Relaxed structures from a DFT study of Ru(dmpd)2 adsorbed on Ru(0001) precovered with 7.5 O per nm²

They can include metastable forms and reference structures, such as a clean host or a free molecule. Learned potentials proposed many of the starting structures, and made any amorphous part.

A slab (C14H22O12Ru101), relaxed in rev-vdW-DF2 with the first 50 atoms held:
149
Lattice="13.5531 0 0 -6.7765 11.7373 0 0 0 30" pbc="T T F"
Ru 0 1.565 6
Ru 2.711 1.565 6
Ru 5.421 1.565 6
Ru 8.132 1.565 6
Ru 10.842 1.565 6
Ru -1.355 3.912 6
Ru 1.355 3.912 6
Ru 4.066 3.912 6
Ru 6.777 3.912 6
Ru 9.487 3.912 6
Ru -2.711 6.26 6
Ru 0 6.26 6
Ru 2.711 6.26 6
Ru 5.421 6.26 6
Ru 8.132 6.26 6
Ru -4.066 8.607 6
Ru -1.355 8.607 6
Ru 1.355 8.607 6
Ru 4.066 8.607 6
Ru 6.776 8.607 6
Ru -5.421 10.955 6
Ru -2.711 10.955 6
Ru 0 10.955 6
Ru 2.711 10.955 6
Ru 5.421 10.955 6
Ru 1.355 0.782 8.138
Ru 4.066 0.782 8.138
Ru 6.777 0.782 8.138
Ru 9.487 0.782 8.138
Ru 12.198 0.782 8.138
Ru 0 3.13 8.138
Ru 2.711 3.13 8.138
Ru 5.421 3.13 8.138
Ru 8.132 3.13 8.138
Ru 10.843 3.13 8.138
Ru -1.355 5.477 8.138
Ru 1.355 5.477 8.138
Ru 4.066 5.477 8.138
Ru 6.777 5.477 8.138
Ru 9.487 5.477 8.138
Ru -2.711 7.825 8.138
Ru 0 7.825 8.138
Ru 2.711 7.825 8.138
Ru 5.421 7.825 8.138
Ru 8.132 7.825 8.138
Ru -4.066 10.172 8.138
Ru -1.355 10.172 8.138
Ru 1.355 10.172 8.138
Ru 4.066 10.172 8.138
Ru 6.777 10.172 8.138
Ru 4.08 3.902 10.244
Ru 8.13 6.268 10.249
Ru 4.065 8.605 10.231
Ru 0 10.955 10.24
Ru 0.012 1.55 10.279
Ru 2.696 1.565 10.268
Ru 5.443 1.563 10.324
Ru 8.135 1.557 10.258
Ru 10.858 1.559 10.258
Ru -1.357 3.913 10.254
Ru 1.36 3.919 10.288
Ru 6.782 3.911 10.259
Ru 9.496 3.893 10.326
Ru 5.429 6.247 10.319
Ru -2.697 6.258 10.324
Ru -0.001 6.25 10.251
Ru 2.725 6.269 10.252
Ru -4.074 8.599 10.266
Ru -1.348 8.613 10.255
Ru 1.362 8.589 10.323
Ru 6.792 8.604 10.294
Ru -2.692 10.945 10.288
Ru -5.413 10.971 10.273
Ru 2.717 10.958 10.292
Ru 5.428 10.953 10.27
Ru 4.052 0.761 12.344
Ru -4.061 10.202 12.347
Ru 12.226 0.726 12.362
Ru 6.77 0.764 12.445
Ru 9.539 0.752 12.419
Ru 0.091 3.109 12.38
Ru 2.671 3.124 12.351
Ru 5.429 3.107 12.417
Ru 8.144 3.108 12.42
Ru 9.54 5.444 12.402
Ru 1.379 5.496 12.412
Ru 4.078 5.464 12.422
Ru 6.784 5.505 12.449
Ru -2.676 7.822 12.409
Ru 0.004 7.814 12.418
Ru 5.475 7.812 12.374
Ru 8.083 7.785 12.413
Ru 2.711 7.864 12.445
Ru -1.327 10.198 12.433
Ru 1.387 10.152 12.382
Ru 4.063 10.168 12.351
Ru 6.777 10.191 12.38
Ru 1.401 0.824 12.488
Ru 10.846 3.163 12.466
Ru -1.391 5.454 12.456
O 10.939 1.511 13.65
O 4.01 3.831 13.637
O 4.16 8.649 13.64
O -4.103 8.654 13.601
O 8.166 1.542 13.662
O -1.241 3.842 13.662
O 6.774 3.914 13.665
O -0.004 6.243 13.658
O 8.217 6.219 13.685
O 2.74 6.282 13.668
O -1.354 8.622 13.674
O 0.069 10.921 13.681
C 2.57 0.283 14.268
H 3.578 0.763 14.434
H 7.864 9.747 14.623
C 6.772 9.902 14.643
H -4.152 10.967 14.561
C 1.482 1.061 14.833
H 6.182 8.995 14.811
H 4.115 10.947 14.918
H 2.764 2.83 15.062
C 6.241 11.115 15.249
H 1.026 3.143 15.319
C 1.832 2.405 15.446
C 0.263 0.532 15.457
H -3.732 9.358 15.722
C 4.821 11.08 15.759
H -0.284 1.326 15.978
H 8.699 7.237 16.145
H 11.33 0.272 16.277
H 4.653 10.21 16.421
H 1.964 2.244 16.534
C -4.053 9.796 16.674
Ru 7.465 10.44 16.806
H -3.382 10.574 17.043
C 8.687 7.415 17.23
C -4.747 8.878 17.548
H 7.769 6.979 17.65
H 9.547 6.873 17.657
H 0.095 0.935 18.543
H 2.725 0.903 18.548
C -5.481 9.493 18.602
C -6.631 11.58 18.565
C -5.382 10.947 18.773
H 5.988 11.069 18.831
H -3.223 11.11 18.971
H 7.308 8.916 19.135
C -4.133 11.704 19.12
H 2.607 0.235 20.189

A slab (C14H22O12Ru101), relaxed in rev-vdW-DF2 with the first 50 atoms held:
149
Lattice="13.5531 0 0 -6.7765 11.7373 0 0 0 30" pbc="T T F"
Ru 0 1.565 6
Ru 2.711 1.565 6
Ru 5.421 1.565 6
Ru 8.132 1.565 6
Ru 10.842 1.565 6
Ru -1.355 3.912 6
Ru 1.355 3.912 6
Ru 4.066 3.912 6
Ru 6.777 3.912 6
Ru 9.487 3.912 6
Ru -2.711 6.26 6
Ru 0 6.26 6
Ru 2.711 6.26 6
Ru 5.421 6.26 6
Ru 8.132 6.26 6
Ru -4.066 8.607 6
Ru -1.355 8.607 6
Ru 1.355 8.607 6
Ru 4.066 8.607 6
Ru 6.776 8.607 6
Ru -5.421 10.955 6
Ru -2.711 10.955 6
Ru 0 10.955 6
Ru 2.711 10.955 6
Ru 5.421 10.955 6
Ru 1.355 0.782 8.138
Ru 4.066 0.782 8.138
Ru 6.777 0.782 8.138
Ru 9.487 0.782 8.138
Ru 12.198 0.782 8.138
Ru 0 3.13 8.138
Ru 2.711 3.13 8.138
Ru 5.421 3.13 8.138
Ru 8.132 3.13 8.138
Ru 10.843 3.13 8.138
Ru -1.355 5.477 8.138
Ru 1.355 5.477 8.138
Ru 4.066 5.477 8.138
Ru 6.777 5.477 8.138
Ru 9.487 5.477 8.138
Ru -2.711 7.825 8.138
Ru 0 7.825 8.138
Ru 2.711 7.825 8.138
Ru 5.421 7.825 8.138
Ru 8.132 7.825 8.138
Ru -4.066 10.172 8.138
Ru -1.355 10.172 8.138
Ru 1.355 10.172 8.138
Ru 4.066 10.172 8.138
Ru 6.777 10.172 8.138
Ru -1.351 3.904 10.25
Ru 2.721 6.258 10.244
Ru -0.003 1.575 10.261
Ru 2.712 1.571 10.25
Ru 5.418 1.553 10.333
Ru 8.121 1.562 10.262
Ru 10.84 1.558 10.298
Ru 1.37 3.914 10.291
Ru 4.067 3.922 10.257
Ru 6.79 3.898 10.294
Ru 9.488 3.912 10.257
Ru -2.719 6.247 10.287
Ru 5.409 6.248 10.305
Ru 0.012 6.255 10.267
Ru 8.147 6.264 10.253
Ru -4.076 8.588 10.29
Ru -1.356 8.615 10.256
Ru 1.361 8.607 10.296
Ru 4.063 8.619 10.293
Ru 6.795 8.611 10.255
Ru -5.435 10.942 10.296
Ru -2.699 10.944 10.271
Ru -0.012 10.949 10.281
Ru 2.708 10.947 10.258
Ru 5.431 10.95 10.26
Ru 1.33 0.788 12.346
Ru 10.895 3.094 12.35
Ru -1.311 5.459 12.321
Ru 4.053 0.755 12.448
Ru 12.212 0.847 12.36
Ru 2.695 3.113 12.417
Ru 5.46 3.141 12.394
Ru 8.089 3.087 12.428
Ru -0.028 3.15 12.39
Ru 6.75 5.448 12.379
Ru 1.306 5.485 12.365
Ru 9.51 5.518 12.421
Ru -2.735 7.757 12.372
Ru -0.007 7.793 12.354
Ru 5.385 7.818 12.373
Ru 2.714 7.851 12.382
Ru -4.117 10.139 12.384
Ru 4.016 10.154 12.428
Ru 6.836 10.181 12.438
Ru 6.737 0.822 12.482
Ru 9.489 0.785 12.47
Ru 4.122 5.507 12.453
Ru 8.17 7.839 12.467
Ru 1.381 10.12 12.466
Ru -1.366 10.152 12.486
O 9.581 3.893 13.6
O 2.639 6.307 13.629
O -1.367 8.441 13.645
O 6.711 8.576 13.647
O 5.456 11.05 13.599
O 2.615 1.536 13.662
O 8.105 1.598 13.725
O 4.133 3.895 13.658
O 8.07 6.213 13.658
O -2.829 10.892 13.671
O 0.01 10.945 13.675
O 2.735 10.915 13.718
C -0.215 2.922 14.561
H -1.184 2.422 14.705
H -2.226 4.622 14.788
H 0.605 2.259 14.869
C -0.166 4.214 15.25
C -1.34 5.054 15.265
H -3.034 7.595 15.445
H 1.448 5.681 15.47
H 1.937 3.95 15.624
H 9.801 6.001 15.748
C 1.138 4.681 15.806
H 9.873 3.036 16.029
H 10.877 1.558 16.073
C -1.602 6.184 16.103
C -3.007 6.72 16.116
C 10.362 2.306 16.691
H 0.378 6.867 16.77
H 1.118 4.796 16.962
C -0.659 6.681 17.047
H -3.289 7.07 17.118
H 9.555 1.785 17.235
Ru -0.752 4.505 17.342
H -0.774 1.473 17.416
H 1.514 1.767 17.615
C 11.269 2.97 17.691
H 10.06 4.739 17.83
H -1.049 7.392 17.779
C -1.023 2.373 17.988
C 10.92 4.237 18.284
C 1.414 2.327 18.555
H 2.217 3.075 18.611
C 0.057 2.971 18.71
H 1.572 1.622 19.388
C -0.052 4.22 19.399
H 10.968 4.373 19.364
H 0.893 4.664 19.722
H -0.881 4.437 20.068

A slab (C14H22O12Ru101), relaxed in rev-vdW-DF2 with the first 50 atoms held:
149
Lattice="13.5531 0 0 -6.7765 11.7373 0 0 0 30" pbc="T T F"
Ru 0 1.565 6
Ru 2.711 1.565 6
Ru 5.421 1.565 6
Ru 8.132 1.565 6
Ru 10.842 1.565 6
Ru -1.355 3.912 6
Ru 1.355 3.912 6
Ru 4.066 3.912 6
Ru 6.777 3.912 6
Ru 9.487 3.912 6
Ru -2.711 6.26 6
Ru 0 6.26 6
Ru 2.711 6.26 6
Ru 5.421 6.26 6
Ru 8.132 6.26 6
Ru -4.066 8.607 6
Ru -1.355 8.607 6
Ru 1.355 8.607 6
Ru 4.066 8.607 6
Ru 6.776 8.607 6
Ru -5.421 10.955 6
Ru -2.711 10.955 6
Ru 0 10.955 6
Ru 2.711 10.955 6
Ru 5.421 10.955 6
Ru 1.355 0.782 8.138
Ru 4.066 0.782 8.138
Ru 6.777 0.782 8.138
Ru 9.487 0.782 8.138
Ru 12.198 0.782 8.138
Ru 0 3.13 8.138
Ru 2.711 3.13 8.138
Ru 5.421 3.13 8.138
Ru 8.132 3.13 8.138
Ru 10.843 3.13 8.138
Ru -1.355 5.477 8.138
Ru 1.355 5.477 8.138
Ru 4.066 5.477 8.138
Ru 6.777 5.477 8.138
Ru 9.487 5.477 8.138
Ru -2.711 7.825 8.138
Ru 0 7.825 8.138
Ru 2.711 7.825 8.138
Ru 5.421 7.825 8.138
Ru 8.132 7.825 8.138
Ru -4.066 10.172 8.138
Ru -1.355 10.172 8.138
Ru 1.355 10.172 8.138
Ru 4.066 10.172 8.138
Ru 6.777 10.172 8.138
Ru 5.422 1.557 10.246
Ru 5.42 6.243 10.241
Ru 1.358 8.599 10.245
Ru 5.429 10.965 10.249
Ru -0.011 1.575 10.295
Ru 2.723 1.562 10.282
Ru 8.137 1.554 10.264
Ru 10.853 1.562 10.257
Ru -1.345 3.898 10.294
Ru 1.355 3.912 10.263
Ru 4.056 3.914 10.266
Ru 6.798 3.917 10.324
Ru 9.498 3.906 10.255
Ru -2.723 6.261 10.309
Ru 0.008 6.272 10.283
Ru 2.711 6.264 10.292
Ru 8.133 6.258 10.251
Ru -4.07 8.613 10.253
Ru -1.35 8.604 10.259
Ru 4.068 8.605 10.261
Ru 6.778 8.591 10.316
Ru -5.408 10.941 10.28
Ru -2.71 10.959 10.257
Ru -0.009 10.964 10.329
Ru 2.734 10.96 10.332
Ru 1.365 0.772 12.319
Ru 2.718 3.139 12.347
Ru -1.362 5.489 12.334
Ru 4.037 0.787 12.4
Ru 6.823 0.761 12.446
Ru 12.227 0.799 12.407
Ru 0.018 3.141 12.374
Ru 10.888 3.149 12.436
Ru 5.418 3.151 12.351
Ru 4.077 5.445 12.357
Ru 6.737 5.444 12.43
Ru 1.361 5.492 12.367
Ru 9.508 5.455 12.407
Ru -2.708 7.799 12.438
Ru -0.007 7.815 12.403
Ru 2.694 7.824 12.412
Ru 5.42 7.786 12.438
Ru 8.122 7.866 12.429
Ru 1.357 10.224 12.396
Ru 4.098 10.18 12.427
Ru 6.82 10.156 12.367
Ru 9.47 0.73 12.48
Ru 8.133 3.142 12.476
Ru -4.122 10.187 12.453
Ru -1.352 10.196 12.454
O 5.394 1.652 13.625
O 8.123 6.259 13.628
O 1.344 8.662 13.639
O 8.122 1.543 13.72
O 10.912 1.568 13.675
O 9.56 3.95 13.7
O 5.344 6.166 13.707
O -4.097 8.609 13.693
O -1.338 8.554 13.674
O 4.06 8.6 13.658
O 5.557 10.946 13.654
O -2.767 11.006 13.682
H 1.487 0.276 14.312
H 3.037 3.825 14.279
H -1.662 5.899 14.303
C 1.179 5.606 14.597
H 2.23 5.303 14.717
C 0.164 3.236 14.81
C 1.361 2.406 14.87
C 2.689 2.929 14.851
C 0.101 4.691 14.891
H 1.003 6.631 14.938
H 3.497 2.243 15.113
H -0.765 2.719 15.075
C 1.183 0.946 15.171
C -1.243 5.297 15.166
H 0.152 0.672 15.426
H -2.012 4.562 15.43
H -1.162 6.076 15.94
H 1.879 0.627 15.962
Ru 1.533 3.966 16.438
H 3.026 6.154 16.71
H 4.303 4.824 16.831
C 3.295 5.163 17.084
H 0.078 1.885 17.602
H -1.768 3.508 17.705
C 0.82 2.617 17.939
C 2.633 4.597 18.19
H -1.472 5.206 18.188
C 0.276 3.921 18.27
C 1.215 4.982 18.318
C -1.2 4.16 18.383
H 0.884 6.026 18.362
H 1.627 2.16 18.51
H 4.056 3.034 18.67
C 3.36 3.721 19.174
H -1.524 3.915 19.408
H 2.687 3.148 19.822
H 3.958 4.373 19.833

A slab (C14H22O12Ru101), relaxed in rev-vdW-DF2 with the first 50 atoms held:
149
Lattice="13.5531 0 0 -6.7765 11.7373 0 0 0 30" pbc="T T F"
Ru 0 1.565 6
Ru 2.711 1.565 6
Ru 5.421 1.565 6
Ru 8.132 1.565 6
Ru 10.842 1.565 6
Ru -1.355 3.912 6
Ru 1.355 3.912 6
Ru 4.066 3.912 6
Ru 6.777 3.912 6
Ru 9.487 3.912 6
Ru -2.711 6.26 6
Ru 0 6.26 6
Ru 2.711 6.26 6
Ru 5.421 6.26 6
Ru 8.132 6.26 6
Ru -4.066 8.607 6
Ru -1.355 8.607 6
Ru 1.355 8.607 6
Ru 4.066 8.607 6
Ru 6.776 8.607 6
Ru -5.421 10.955 6
Ru -2.711 10.955 6
Ru 0 10.955 6
Ru 2.711 10.955 6
Ru 5.421 10.955 6
Ru 1.355 0.782 8.138
Ru 4.066 0.782 8.138
Ru 6.777 0.782 8.138
Ru 9.487 0.782 8.138
Ru 12.198 0.782 8.138
Ru 0 3.13 8.138
Ru 2.711 3.13 8.138
Ru 5.421 3.13 8.138
Ru 8.132 3.13 8.138
Ru 10.843 3.13 8.138
Ru -1.355 5.477 8.138
Ru 1.355 5.477 8.138
Ru 4.066 5.477 8.138
Ru 6.777 5.477 8.138
Ru 9.487 5.477 8.138
Ru -2.711 7.825 8.138
Ru 0 7.825 8.138
Ru 2.711 7.825 8.138
Ru 5.421 7.825 8.138
Ru 8.132 7.825 8.138
Ru -4.066 10.172 8.138
Ru -1.355 10.172 8.138
Ru 1.355 10.172 8.138
Ru 4.066 10.172 8.138
Ru 6.777 10.172 8.138
Ru -2.707 6.258 10.244
Ru 0.015 1.574 10.254
Ru 2.707 1.575 10.267
Ru 5.439 1.581 10.33
Ru 8.139 1.567 10.259
Ru 10.827 1.55 10.258
Ru -1.336 3.928 10.262
Ru 1.368 3.917 10.273
Ru 4.071 3.908 10.259
Ru 6.792 3.905 10.253
Ru 9.474 3.912 10.292
Ru 0.003 6.248 10.27
Ru 2.711 6.255 10.26
Ru 5.411 6.257 10.327
Ru 8.138 6.266 10.299
Ru -4.059 8.614 10.278
Ru -1.371 8.615 10.31
Ru 1.372 8.61 10.311
Ru 4.069 8.605 10.257
Ru 6.778 8.601 10.257
Ru -5.422 10.94 10.268
Ru -2.712 10.944 10.263
Ru 5.424 10.927 10.311
Ru 0 10.95 10.264
Ru 2.717 10.955 10.257
Ru 12.208 0.789 12.318
Ru 10.869 3.11 12.315
Ru 0.001 7.843 12.327
Ru 1.351 0.837 12.355
Ru 4.078 0.809 12.371
Ru 9.522 0.803 12.438
Ru 2.653 3.039 12.394
Ru -0.025 3.105 12.371
Ru 5.389 3.109 12.438
Ru 8.17 3.157 12.431
Ru 9.474 5.445 12.374
Ru -1.292 5.471 12.365
Ru 1.239 5.457 12.399
Ru 4.034 5.47 12.45
Ru 6.794 5.519 12.388
Ru -2.689 7.815 12.439
Ru 2.67 7.81 12.419
Ru 5.464 7.789 12.445
Ru 4.063 10.196 12.419
Ru 6.771 0.807 12.461
Ru 8.092 7.783 12.464
Ru 1.351 10.128 12.459
Ru -4.045 10.184 12.503
Ru -1.34 10.154 12.451
Ru 6.735 10.181 12.451
O 6.786 4.011 13.643
O -2.682 6.141 13.632
O 2.57 6.216 13.647
O 4.062 8.585 13.635
O 8.182 1.62 13.686
O 3.964 3.827 13.653
O -4.043 8.537 13.686
O 6.763 8.59 13.731
O 0.003 10.915 13.685
O 2.756 10.972 13.688
O -5.491 11.1 13.658
O -2.661 11.063 13.676
C -1.3 2.392 14.069
H 11.205 2.843 14.229
H 12.108 1.273 14.267
H -1.396 4.831 15.075
H 0.651 1.047 15.203
C -0.458 2.902 15.174
H 9.25 3.149 15.38
C -0.649 4.249 15.626
C 0.615 2.018 15.717
H 1.607 2.493 15.719
H 9.754 4.719 16.084
H 4.928 11.227 16.061
H 10.119 1.161 16.207
C 9.385 3.709 16.316
H -1.659 6.431 16.651
H 0.454 1.738 16.829
H 8.383 3.831 16.764
C -0.184 4.832 16.834
H 0.032 6.94 16.815
C 10.557 1.617 17.103
C 5.183 11.281 17.129
C -0.712 6.204 17.161
Ru -1.085 2.817 17.284
C 10.274 3.002 17.301
H 6.257 11.08 17.25
H 1.481 3.562 17.521
H 4.646 10.461 17.635
C 11.565 0.853 17.768
C 0.587 4.117 17.807
H -0.832 6.342 18.244
H -2.741 4.813 18.32
C 10.899 3.724 18.381
H 0.673 4.596 18.785
C 12.305 1.353 18.892
H -0.374 0.76 19.177
H 10.841 3.351 19.403
H 11.804 1.806 19.744

A slab (C14H22O12Ru101), relaxed in rev-vdW-DF2 with the first 50 atoms held:
149
Lattice="13.5531 0 0 -6.7765 11.7373 0 0 0 30" pbc="T T F"
Ru 0 1.565 6
Ru 2.711 1.565 6
Ru 5.421 1.565 6
Ru 8.132 1.565 6
Ru 10.842 1.565 6
Ru -1.355 3.912 6
Ru 1.355 3.912 6
Ru 4.066 3.912 6
Ru 6.777 3.912 6
Ru 9.487 3.912 6
Ru -2.711 6.26 6
Ru 0 6.26 6
Ru 2.711 6.26 6
Ru 5.421 6.26 6
Ru 8.132 6.26 6
Ru -4.066 8.607 6
Ru -1.355 8.607 6
Ru 1.355 8.607 6
Ru 4.066 8.607 6
Ru 6.776 8.607 6
Ru -5.421 10.955 6
Ru -2.711 10.955 6
Ru 0 10.955 6
Ru 2.711 10.955 6
Ru 5.421 10.955 6
Ru 1.355 0.782 8.138
Ru 4.066 0.782 8.138
Ru 6.777 0.782 8.138
Ru 9.487 0.782 8.138
Ru 12.198 0.782 8.138
Ru 0 3.13 8.138
Ru 2.711 3.13 8.138
Ru 5.421 3.13 8.138
Ru 8.132 3.13 8.138
Ru 10.843 3.13 8.138
Ru -1.355 5.477 8.138
Ru 1.355 5.477 8.138
Ru 4.066 5.477 8.138
Ru 6.777 5.477 8.138
Ru 9.487 5.477 8.138
Ru -2.711 7.825 8.138
Ru 0 7.825 8.138
Ru 2.711 7.825 8.138
Ru 5.421 7.825 8.138
Ru 8.132 7.825 8.138
Ru -4.066 10.172 8.138
Ru -1.355 10.172 8.138
Ru 1.355 10.172 8.138
Ru 4.066 10.172 8.138
Ru 6.777 10.172 8.138
Ru 5.416 1.549 10.28
Ru 0.019 1.561 10.296
Ru 2.708 1.574 10.257
Ru 8.149 1.579 10.276
Ru 10.833 1.567 10.287
Ru -1.355 3.904 10.292
Ru 1.373 3.919 10.251
Ru 4.052 3.894 10.298
Ru 6.79 3.907 10.275
Ru 9.48 3.905 10.251
Ru 2.695 6.248 10.297
Ru 8.125 6.245 10.284
Ru -2.708 6.277 10.299
Ru 0.016 6.26 10.259
Ru 5.434 6.266 10.254
Ru -4.057 8.6 10.253
Ru -1.344 8.596 10.254
Ru 1.343 8.598 10.299
Ru 4.079 8.614 10.257
Ru 6.766 8.598 10.296
Ru -2.72 10.946 10.316
Ru 5.408 10.948 10.279
Ru -5.419 10.958 10.257
Ru -0.009 10.955 10.286
Ru 2.719 10.956 10.263
Ru 12.192 0.837 12.334
Ru 4.152 0.741 12.403
Ru 6.693 0.733 12.402
Ru 1.327 0.754 12.422
Ru 9.508 0.77 12.433
Ru -0.072 3.068 12.402
Ru 5.391 3.113 12.363
Ru 10.94 3.115 12.405
Ru 2.754 3.158 12.444
Ru 4.023 5.446 12.375
Ru -1.377 5.482 12.372
Ru 6.769 5.517 12.438
Ru 9.527 5.488 12.372
Ru -2.764 7.806 12.429
Ru 0.062 7.837 12.445
Ru 2.663 7.794 12.376
Ru 5.459 7.836 12.44
Ru 8.12 7.766 12.378
Ru -4.101 10.144 12.445
Ru 1.317 10.144 12.371
Ru 4.109 10.183 12.437
Ru 6.72 10.173 12.371
Ru -1.346 10.26 12.396
Ru 8.144 3.132 12.476
Ru 1.399 5.495 12.469
O 2.807 1.525 13.612
O 8.068 1.482 13.624
O 1.277 3.846 13.628
O 6.69 3.913 13.634
O 9.652 3.976 13.647
O 4.024 8.571 13.626
O -1.343 8.7 13.596
O 2.675 10.904 13.629
O -0.06 6.227 13.654
O 5.348 6.241 13.66
O -4.143 8.523 13.69
O -5.535 10.925 13.665
H 6.703 8.473 14.864
H 3.217 6.643 15.334
H 4.66 9.944 15.312
H 7.184 6.154 15.458
H 2.241 8.072 15.791
C 6.953 8.795 15.885
H 8.851 6.429 16.006
H 1.137 0.016 16.1
C 5.213 10.425 16.125
C 2.674 7.129 16.157
C 7.793 6.451 16.322
H 1.841 6.46 16.435
C 6.574 10.131 16.358
H 4.791 11.361 16.502
H 4.997 5.841 16.759
C 7.47 7.838 16.798
C -6.014 11.129 16.929
H 7.669 5.709 17.123
C 3.567 7.333 17.342
Ru 5.453 8.613 17.444
H -5.134 10.659 17.386
C 4.723 6.522 17.571
H 0.276 0.052 17.661
H 2.717 9.269 17.902
C 7.48 8.176 18.19
C 3.436 8.487 18.171
H 7.861 9.131 18.548
H 5.001 6.169 18.563
H 4.586 10.789 18.79
H 7.616 7.343 18.886
C 5.081 9.897 19.181
C 4.368 8.671 19.294
H 5.902 10.089 19.878
H 4.171 6.722 20.249
C 4.519 7.74 20.462
H 5.561 7.701 20.812
H 3.904 8.116 21.297
